Relaxed crystal structures

Be2Pb2SbP3 (C2), relaxed in r2SCAN:
{"group": "C2", "cell": {"a": 12.62, "b": 5.683, "c": 5.657, "beta": 115.87}, "sites": [["Be", "4c", 0.1361, 0, 0.4114], ["Pb", "4c", 0.127, 0.5363, 0.8664], ["Sb", "2a", 0, 0.1898, 0], ["P", "2b", 0, 0.8386, 0.5], ["P", "4c", 0.2489, 0.2675, 0.6879]]}
